Relaxed crystal structures

PaSbO4 (I41/amd), relaxed in r2SCAN:
{"group": "I4_1/amd", "origin": 2, "cell": {"a": 5.42, "c": 10.777}, "sites": [["Pa", "4a", 0, 0.75, 0.125], ["Sb", "4b", 0, 0.25, 0.375], ["O", "16f", 0.2371, 0, 0]]}
